Relaxed structures from a DFT study of Mn on Cu's site at the 1/2⟨110⟩ 60° dislocation in Cu (Fm-3m)

They can include metastable forms and reference structures, such as a clean host or a free molecule. Learned potentials proposed many of the starting structures, and made any amorphous part.

The defect in the dipole's cell (Cu629Mn, net moment 3.9 μB), relaxed in PBEsol with the first 423 atoms held:
630
Lattice="38.3183 0 -0.6299 1.134 24.7042 0.6525 0 0 7.559" pbc="T T T"
Cu 37.302 9.267 -0.253
Cu 34.447 11.239 -0.177
Cu 31.819 0.883 -0.057
Cu 28.772 2.868 -0.083
Cu 25.798 4.902 -0.086
Cu 21.376 4.965 -0.121
Cu 16.905 5.121 -0.135
Cu 22.924 6.986 -0.073
Cu 27.272 6.958 -0.053
Cu 31.613 7.018 -0.056
Cu 18.603 7.118 -0.092
Cu 35.933 7.139 -0.117
Cu 33.022 9.123 -0.106
Cu 30.176 11.139 -0.064
Cu 31.607 13.244 -0.091
Cu 36.321 1.027 0.007
Cu 33.232 2.956 -0.027
Cu 37.722 3.107 0.033
Cu 30.205 4.933 -0.049
Cu 34.618 5.036 -0.019
Cu 24.434 9.028 -0.037
Cu 28.729 9.04 -0.048
Cu 20.152 9.137 -0.045
Cu 1.882 7.311 0.271
Cu 33.239 19.514 0.436
Cu 31.522 23.528 0.525
Cu 34.638 21.572 0.59
Cu 36.044 23.65 0.636
Cu 2.519 1.179 0.718
Cu 0.779 5.183 0.729
Cu 37.773 19.651 0.664
Cu 39.147 21.733 0.676
Cu 3.948 3.23 0.837
Cu 36.519 17.538 0.844
Cu 7.054 1.239 0.867
Cu 38.01 13.446 0.908
Cu 11.574 1.232 0.953
Cu 8.514 3.272 1.002
Cu 5.376 5.264 1.049
Cu 36.582 11.314 0.997
Cu 35.155 15.408 1.004
Cu 13.071 3.241 1.051
Cu 19.151 5.034 1.129
Cu 14.624 5.216 1.125
Cu 9.965 5.306 1.124
Cu 38.073 7.225 1.056
Cu 35.164 9.186 1.094
Cu 33.741 13.292 1.095
Cu 29.57 0.842 1.157
Cu 34.068 0.947 1.237
Cu 31.001 2.902 1.207
Cu 23.59 4.921 1.154
Cu 28.002 4.907 1.194
Cu 32.408 4.977 1.225
Cu 20.756 7.04 1.176
Cu 25.098 6.959 1.198
Cu 29.444 6.98 1.209
Cu 33.777 7.071 1.185
Cu 16.478 7.215 1.163
Cu 8.213 7.37 1.197
Cu 12.332 7.409 1.169
Cu 26.582 9.021 1.222
Cu 22.288 9.067 1.22
Cu 30.876 9.075 1.191
Cu 18.027 9.23 1.212
Cu 13.807 9.441 1.219
Cu 9.595 9.493 1.25
Cu 28.043 11.108 1.226
Cu 32.311 11.181 1.15
Cu 30.89 15.311 1.211
Cu 32.265 17.403 1.168
Cu 35.471 3.026 1.258
Cu 36.843 5.107 1.274
Cu 5.38 9.435 1.33
Cu 6.79 11.538 1.327
Cu 15.279 11.455 1.26
Cu 11.032 11.574 1.276
Cu 8.23 13.638 1.325
Cu 12.496 13.624 1.302
Cu 9.696 15.72 1.333
Cu 6.839 17.767 1.347
Cu 3.883 19.775 1.335
Cu 2.234 23.81 1.326
Cu 4.005 7.338 1.35
Cu 2.533 11.462 1.442
Cu 3.964 13.57 1.393
Cu 1.111 15.571 1.445
Cu 5.401 15.675 1.358
Cu 2.503 17.683 1.365
Cu 11.186 17.778 1.36
Cu 8.288 19.837 1.367
Cu 5.296 21.849 1.355
Cu 9.753 21.882 1.421
Cu 6.732 23.905 1.412
Cu 1.119 9.351 1.524
Cu 11.227 23.913 1.505
Cu 32.362 21.517 1.75
Cu 0.26 1.11 1.93
Cu 35.528 19.575 1.856
Cu 36.899 21.653 1.904
Cu 33.785 23.576 1.852
Cu 38.3 23.733 1.927
Cu 1.669 3.186 1.986
Cu 38.663 17.619 2.031
Cu 4.785 1.219 2.052
Cu 9.318 1.248 2.18
Cu 6.231 3.251 2.2
Cu 3.078 5.236 2.17
Cu 38.716 11.397 2.162
Cu 37.29 15.494 2.156
Cu 34.39 17.446 2.242
Cu 10.794 3.279 2.294
Cu 37.302 9.267 2.267
Cu 34.447 11.239 2.343
Cu 35.876 13.363 2.262
Cu 28.772 2.868 2.437
Cu 25.798 4.902 2.434
Cu 21.376 4.965 2.399
Cu 16.905 5.121 2.384
Cu 7.662 5.286 2.365
Cu 12.299 5.29 2.387
Cu 22.924 6.986 2.447
Cu 18.603 7.118 2.427
Cu 35.933 7.139 2.403
Cu 14.389 7.326 2.424
Cu 10.282 7.41 2.438
Cu 33.022 9.123 2.414
Cu 31.607 13.244 2.429
Cu 33.018 15.344 2.383
Cu 31.819 0.883 2.463
Cu 36.321 1.027 2.526
Cu 33.232 2.956 2.492
Cu 30.205 4.933 2.47
Cu 34.618 5.036 2.501
Cu 27.272 6.958 2.466
Cu 31.613 7.018 2.463
Cu 6.117 7.343 2.503
Cu 24.434 9.028 2.483
Cu 28.729 9.04 2.472
Cu 20.152 9.137 2.475
Cu 15.915 9.339 2.473
Cu 7.49 9.461 2.54
Cu 11.7 9.499 2.49
Cu 30.176 11.139 2.456
Cu 13.156 11.537 2.525
Cu 37.722 3.107 2.552
Cu 4.665 11.505 2.634
Cu 8.911 11.566 2.556
Cu 6.098 13.609 2.611
Cu 10.362 13.648 2.569
Cu 7.548 15.706 2.6
Cu 11.843 15.705 2.593
Cu 4.669 17.732 2.61
Cu 9.011 17.784 2.611
Cu 1.675 19.72 2.579
Cu 6.086 19.815 2.609
Cu 10.493 19.836 2.647
Cu 3.066 21.799 2.589
Cu 7.524 21.876 2.647
Cu 4.482 23.87 2.623
Cu 3.256 9.406 2.669
Cu 1.828 13.517 2.715
Cu 3.254 15.63 2.651
Cu 8.982 23.918 2.724
Cu 1.882 7.311 2.79
Cu 33.239 19.514 2.956
Cu 31.522 23.528 3.045
Cu 34.638 21.572 3.11
Cu 2.519 1.179 3.238
Cu 0.779 5.183 3.249
Cu 37.773 19.651 3.183
Cu 39.147 21.733 3.195
Cu 36.044 23.65 3.156
Cu 7.054 1.239 3.387
Cu 3.948 3.23 3.357
Cu 38.01 13.446 3.427
Cu 36.519 17.538 3.364
Cu 11.574 1.232 3.472
Cu 8.514 3.272 3.521
Cu 36.582 11.314 3.517
Cu 35.155 15.408 3.524
Cu 13.071 3.241 3.571
Cu 19.151 5.034 3.649
Cu 14.624 5.216 3.644
Cu 5.376 5.264 3.569
Cu 9.965 5.306 3.644
Cu 38.073 7.225 3.576
Cu 35.164 9.186 3.614
Cu 33.741 13.292 3.615
Cu 29.57 0.842 3.676
Cu 31.001 2.902 3.727
Cu 23.59 4.921 3.674
Cu 28.002 4.907 3.713
Cu 32.408 4.977 3.744
Cu 20.756 7.04 3.696
Cu 25.098 6.959 3.718
Cu 29.444 6.98 3.729
Cu 33.777 7.071 3.705
Cu 16.478 7.215 3.683
Cu 8.213 7.37 3.717
Cu 12.332 7.409 3.689
Cu 26.582 9.021 3.741
Cu 22.288 9.067 3.739
Cu 30.876 9.075 3.711
Cu 18.027 9.23 3.732
Cu 13.807 9.441 3.739
Cu 28.043 11.108 3.746
Cu 32.311 11.181 3.669
Cu 30.89 15.311 3.731
Cu 32.265 17.403 3.688
Cu 34.068 0.947 3.757
Cu 35.471 3.026 3.777
Cu 36.843 5.107 3.793
Cu 5.38 9.435 3.849
Cu 9.595 9.493 3.769
Cu 6.79 11.538 3.847
Cu 15.279 11.455 3.779
Cu 11.032 11.574 3.796
Cu 8.23 13.638 3.844
Cu 12.496 13.624 3.822
Cu 2.234 23.81 3.846
Cu 4.005 7.338 3.87
Cu 3.964 13.57 3.913
Cu 5.401 15.675 3.878
Cu 9.696 15.72 3.853
Cu 2.503 17.683 3.885
Cu 6.839 17.767 3.866
Cu 11.186 17.778 3.88
Cu 3.883 19.775 3.854
Cu 8.288 19.837 3.887
Cu 5.296 21.849 3.875
Cu 9.753 21.882 3.941
Cu 6.732 23.905 3.932
Cu 1.119 9.351 4.043
Cu 2.533 11.462 3.961
Cu 1.111 15.571 3.965
Cu 11.227 23.913 4.024
Cu 32.362 21.517 4.27
Cu 0.26 1.11 4.449
Cu 35.528 19.575 4.376
Cu 36.899 21.653 4.424
Cu 33.785 23.576 4.372
Cu 38.3 23.733 4.447
Cu 1.669 3.186 4.505
Cu 38.663 17.619 4.55
Cu 4.785 1.219 4.571
Cu 9.318 1.248 4.7
Cu 6.231 3.251 4.719
Cu 3.078 5.236 4.69
Cu 38.716 11.397 4.681
Cu 37.29 15.494 4.676
Cu 10.794 3.279 4.814
Cu 37.302 9.267 4.786
Cu 35.876 13.363 4.781
Cu 34.39 17.446 4.762
Cu 21.376 4.965 4.919
Cu 16.905 5.121 4.904
Cu 7.662 5.286 4.885
Cu 12.299 5.29 4.907
Cu 18.603 7.118 4.947
Cu 35.933 7.139 4.922
Cu 14.389 7.326 4.943
Cu 33.022 9.123 4.934
Cu 34.447 11.239 4.862
Cu 31.607 13.244 4.948
Cu 33.018 15.344 4.902
Cu 31.819 0.883 4.982
Cu 36.321 1.027 5.046
Cu 28.772 2.868 4.956
Cu 33.232 2.956 5.012
Cu 25.798 4.902 4.953
Cu 30.205 4.933 4.99
Cu 34.618 5.036 5.02
Cu 22.924 6.986 4.966
Cu 27.272 6.958 4.986
Cu 31.613 7.018 4.983
Cu 6.117 7.343 5.022
Cu 10.282 7.41 4.958
Cu 24.434 9.028 5.003
Cu 28.729 9.04 4.992
Cu 20.152 9.137 4.994
Cu 15.915 9.339 4.992
Cu 11.7 9.499 5.01
Cu 30.176 11.139 4.975
Cu 13.156 11.537 5.045
Cu 37.722 3.107 5.072
Cu 7.49 9.461 5.06
Cu 8.911 11.566 5.076
Cu 6.098 13.609 5.131
Cu 10.362 13.648 5.089
Cu 7.548 15.706 5.12
Cu 11.843 15.705 5.113
Cu 4.669 17.732 5.129
Cu 9.011 17.784 5.13
Cu 1.675 19.72 5.099
Cu 6.086 19.815 5.129
Cu 3.066 21.799 5.109
Cu 4.482 23.87 5.142
Cu 3.256 9.406 5.188
Cu 4.665 11.505 5.153
Cu 1.828 13.517 5.234
Cu 3.254 15.63 5.17
Cu 10.493 19.836 5.167
Cu 7.524 21.876 5.167
Cu 8.982 23.918 5.244
Cu 1.882 7.311 5.31
Cu 33.239 19.514 5.476
Cu 34.638 21.571 5.63
Cu 31.522 23.528 5.564
Cu 37.773 19.651 5.703
Cu 39.147 21.733 5.715
Cu 36.044 23.65 5.675
Cu 2.519 1.179 5.758
Cu 0.779 5.183 5.768
Cu 7.054 1.239 5.907
Cu 3.948 3.23 5.877
Cu 38.01 13.446 5.947
Cu 36.519 17.538 5.883
Cu 11.574 1.232 5.992
Cu 8.514 3.272 6.041
Cu 36.582 11.314 6.036
Cu 35.155 15.408 6.043
Cu 13.071 3.241 6.09
Cu 5.376 5.264 6.088
Cu 38.073 7.225 6.096
Cu 35.164 9.186 6.133
Cu 33.741 13.292 6.134
Cu 29.57 0.842 6.196
Cu 31.001 2.902 6.247
Cu 23.59 4.921 6.194
Cu 28.002 4.907 6.233
Cu 19.151 5.034 6.168
Cu 14.624 5.216 6.164
Cu 9.965 5.306 6.164
Cu 20.756 7.04 6.215
Cu 25.098 6.959 6.237
Cu 29.444 6.98 6.249
Cu 33.777 7.071 6.224
Cu 16.478 7.215 6.202
Cu 8.213 7.37 6.236
Cu 12.332 7.409 6.209
Cu 30.876 9.075 6.231
Cu 32.311 11.181 6.189
Cu 32.265 17.403 6.207
Cu 34.068 0.947 6.277
Cu 35.471 3.026 6.297
Cu 32.408 4.977 6.264
Cu 36.843 5.107 6.313
Cu 26.582 9.021 6.261
Cu 22.288 9.067 6.259
Cu 18.027 9.23 6.251
Cu 13.807 9.441 6.258
Cu 9.595 9.493 6.289
Cu 28.043 11.108 6.265
Cu 15.279 11.455 6.299
Cu 11.032 11.574 6.316
Cu 12.496 13.624 6.342
Cu 30.89 15.311 6.251
Cu 4.005 7.338 6.389
Cu 5.38 9.435 6.369
Cu 6.79 11.538 6.367
Cu 3.964 13.57 6.433
Cu 8.23 13.638 6.364
Cu 5.401 15.675 6.397
Cu 9.696 15.72 6.373
Cu 2.503 17.683 6.404
Cu 6.839 17.767 6.386
Cu 11.186 17.778 6.4
Cu 3.883 19.775 6.374
Cu 8.288 19.837 6.406
Cu 5.296 21.849 6.395
Cu 2.234 23.81 6.365
Cu 2.533 11.462 6.481
Cu 1.111 15.571 6.484
Cu 9.753 21.882 6.461
Cu 6.732 23.905 6.452
Cu 11.227 23.913 6.544
Cu 1.119 9.351 6.563
Cu 32.362 21.517 6.789
Cu 35.528 19.575 6.895
Cu 36.899 21.653 6.944
Cu 33.785 23.576 6.892
Cu 0.26 1.11 6.969
Cu 1.669 3.186 7.025
Cu 38.3 23.733 6.966
Cu 4.785 1.219 7.091
Cu 38.663 17.619 7.07
Cu 9.318 1.248 7.22
Cu 6.231 3.251 7.239
Cu 3.078 5.236 7.209
Cu 38.716 11.397 7.201
Cu 37.29 15.494 7.196
Cu 10.794 3.279 7.334
Cu 35.876 13.363 7.301
Cu 34.39 17.446 7.281
Cu 7.662 5.286 7.405
Cu 12.299 5.29 7.426
Cu 33.018 15.344 7.422
Cu 6.117 7.343 7.542
Cu 14.389 7.326 7.463
Cu 10.282 7.41 7.478
Cu 15.915 9.339 7.512
Cu 11.7 9.499 7.53
Cu 7.49 9.461 7.58
Cu 13.156 11.537 7.565
Cu 8.911 11.566 7.595
Cu 10.362 13.648 7.61
Cu 7.548 15.706 7.64
Cu 11.843 15.705 7.633
Cu 4.669 17.732 7.649
Cu 1.675 19.72 7.619
Cu 6.086 19.815 7.648
Cu 3.066 21.799 7.628
Cu 3.256 9.406 7.708
Cu 4.665 11.505 7.673
Cu 6.098 13.609 7.651
Cu 3.254 15.63 7.69
Cu 9.011 17.784 7.651
Cu 10.493 19.836 7.686
Cu 7.524 21.876 7.688
Cu 4.482 23.87 7.662
Cu 1.828 13.517 7.754
Cu 8.982 23.918 7.763
Cu 18.339 0.992 -0.261
Cu 22.834 0.85 -0.227
Cu 27.321 0.826 -0.154
Cu 19.851 2.971 -0.182
Cu 24.317 2.869 -0.146
Cu 25.912 11.092 -0.016
Cu 21.646 11.157 -0.004
Cu 23.117 13.184 0.029
Cu 27.36 13.182 -0.006
Cu 28.776 15.287 0.006
Cu 30.15 17.399 0.035
Cu 24.566 15.242 0.06
Cu 20.348 15.361 0.082
Cu 21.859 17.346 0.145
Cu 25.967 17.345 0.113
Cu 24.063 19.448 0.177
Cu 28.658 19.46 0.202
Cu 20.965 21.566 0.245
Cu 25.531 21.469 0.273
Cu 22.479 23.549 0.332
Cu 30.083 21.495 0.381
Cu 26.993 23.498 0.391
Cu 20.589 0.906 1.013
Cu 16.083 1.09 0.985
Cu 25.073 0.824 1.062
Cu 22.088 2.905 1.092
Cu 26.544 2.858 1.144
Cu 17.603 3.06 1.067
Cu 29.481 13.21 1.219
Cu 23.78 11.103 1.252
Cu 19.518 11.244 1.256
Cu 25.24 13.166 1.276
Cu 20.991 13.254 1.295
Cu 16.751 13.47 1.3
Cu 22.462 15.256 1.34
Cu 26.67 15.258 1.3
Cu 18.24 15.485 1.344
Cu 13.986 15.659 1.338
Cu 23.914 17.324 1.385
Cu 28.047 17.38 1.352
Cu 19.782 17.497 1.394
Cu 15.521 17.684 1.382
Cu 26.372 19.441 1.438
Cu 21.699 19.49 1.44
Cu 17.14 19.688 1.431
Cu 12.701 19.811 1.406
Cu 30.94 19.481 1.534
Cu 23.238 21.479 1.51
Cu 18.696 21.662 1.492
Cu 14.21 21.823 1.469
Cu 15.712 23.816 1.549
Cu 27.804 21.476 1.571
Cu 24.729 23.5 1.614
Cu 20.218 23.632 1.578
Cu 29.255 23.507 1.709
Cu 13.827 1.177 2.232
Cu 22.832 0.848 2.292
Cu 18.336 0.999 2.257
Cu 19.852 2.97 2.337
Cu 15.343 3.157 2.32
Cu 27.32 0.824 2.365
Cu 24.316 2.869 2.374
Cu 25.912 11.092 2.504
Cu 21.646 11.157 2.515
Cu 17.398 11.35 2.517
Cu 23.119 13.177 2.55
Cu 27.36 13.182 2.513
Cu 28.776 15.287 2.526
Cu 18.87 13.362 2.558
Cu 14.626 13.561 2.56
Cu 24.568 15.239 2.582
Cu 20.35 15.368 2.601
Cu 16.119 15.583 2.602
Cu 25.968 17.345 2.634
Cu 21.862 17.369 2.65
Cu 30.151 17.398 2.554
Cu 17.667 17.602 2.65
Cu 13.357 17.744 2.632
Cu 24.044 19.439 2.69
Cu 28.662 19.46 2.722
Cu 19.394 19.597 2.691
Cu 14.912 19.761 2.68
Cu 16.447 21.752 2.742
Cu 11.98 21.866 2.71
Cu 25.518 21.46 2.792
Cu 20.961 21.558 2.759
Cu 17.963 23.728 2.821
Cu 13.468 23.881 2.791
Cu 30.083 21.495 2.9
Cu 22.475 23.543 2.851
Cu 26.988 23.494 2.91
Cu 20.589 0.907 3.533
Cu 16.083 1.09 3.506
Cu 25.073 0.824 3.581
Cu 22.087 2.906 3.611
Cu 17.603 3.059 3.588
Cu 26.544 2.858 3.663
Cu 29.48 13.21 3.739
Cu 23.78 11.103 3.774
Cu 19.518 11.244 3.776
Cu 25.24 13.166 3.796
Cu 20.991 13.255 3.815
Cu 16.751 13.47 3.819
Cu 22.462 15.26 3.85
Cu 26.671 15.258 3.82
Cu 18.24 15.485 3.863
Cu 13.986 15.659 3.857
Cu 23.915 17.324 3.904
Cu 28.048 17.379 3.871
Cu 19.782 17.497 3.911
Cu 15.521 17.684 3.902
Cu 21.698 19.487 3.939
Cu 17.14 19.688 3.947
Cu 12.701 19.811 3.927
Cu 26.374 19.44 3.953
Cu 23.236 21.477 4.033
Cu 18.696 21.663 4.009
Cu 14.21 21.823 3.99
Cu 30.94 19.481 4.054
Cu 27.805 21.476 4.089
Cu 24.728 23.499 4.133
Cu 20.217 23.637 4.09
Cu 15.712 23.816 4.069
Cu 29.255 23.507 4.228
Cu 22.832 0.851 4.811
Cu 18.339 0.993 4.778
Cu 13.827 1.177 4.751
Cu 15.342 3.157 4.84
Cu 27.321 0.825 4.884
Cu 24.317 2.869 4.893
Cu 19.851 2.971 4.857
Cu 25.912 11.093 5.023
Cu 21.646 11.157 5.035
Cu 17.397 11.35 5.036
Cu 27.36 13.182 5.033
Cu 28.777 15.287 5.045
Cu 23.117 13.184 5.068
Cu 18.869 13.36 5.078
Cu 14.627 13.561 5.08
Cu 24.566 15.241 5.102
Cu 20.348 15.362 5.12
Cu 16.119 15.583 5.121
Cu 30.15 17.399 5.074
Cu 21.86 17.35 5.155
Cu 25.967 17.345 5.156
Cu 17.667 17.601 5.17
Cu 13.357 17.744 5.151
Cu 24.067 19.446 5.202
Cu 28.658 19.46 5.241
Cu 19.393 19.6 5.205
Cu 14.917 19.761 5.2
Cu 11.98 21.866 5.229
Cu 25.531 21.468 5.31
Cu 20.964 21.572 5.27
Cu 16.449 21.752 5.262
Cu 17.964 23.726 5.342
Cu 13.468 23.881 5.311
Cu 30.083 21.494 5.42
Cu 26.993 23.497 5.429
Cu 22.478 23.55 5.371
Cu 16.083 1.09 6.025
Cu 25.08 0.831 6.101
Cu 20.589 0.908 6.053
Cu 22.088 2.906 6.131
Cu 17.604 3.058 6.107
Cu 26.546 2.86 6.183
Cu 23.779 11.105 6.292
Cu 19.518 11.244 6.295
Cu 25.24 13.166 6.315
Cu 29.481 13.21 6.259
Cu 20.991 13.254 6.334
Cu 16.75 13.468 6.339
Cu 26.67 15.258 6.34
Cu 22.46 15.265 6.374
Cu 18.238 15.482 6.383
Cu 13.986 15.659 6.377
Cu 23.904 17.335 6.425
Cu 28.048 17.379 6.391
Cu 19.787 17.496 6.432
Cu 15.521 17.684 6.422
Cu 12.702 19.812 6.446
Cu 26.373 19.442 6.475
Mn 21.717 19.485 6.469
Cu 17.145 19.687 6.468
Cu 18.701 21.66 6.53
Cu 14.209 21.823 6.509
Cu 30.939 19.481 6.574
Cu 23.262 21.502 6.551
Cu 27.806 21.477 6.61
Cu 20.221 23.631 6.614
Cu 15.713 23.816 6.588
Cu 24.742 23.514 6.653
Cu 29.256 23.508 6.748
Cu 13.827 1.177 7.271
Cu 15.342 3.157 7.36
Cu 17.397 11.35 7.556
Cu 18.869 13.36 7.598
Cu 14.627 13.562 7.6
Cu 16.119 15.584 7.641
Cu 17.668 17.601 7.689
Cu 13.357 17.744 7.671
Cu 19.392 19.599 7.736
Cu 14.917 19.761 7.719
Cu 11.98 21.866 7.749
Cu 16.449 21.752 7.781
Cu 13.468 23.881 7.831
Cu 17.965 23.727 7.861
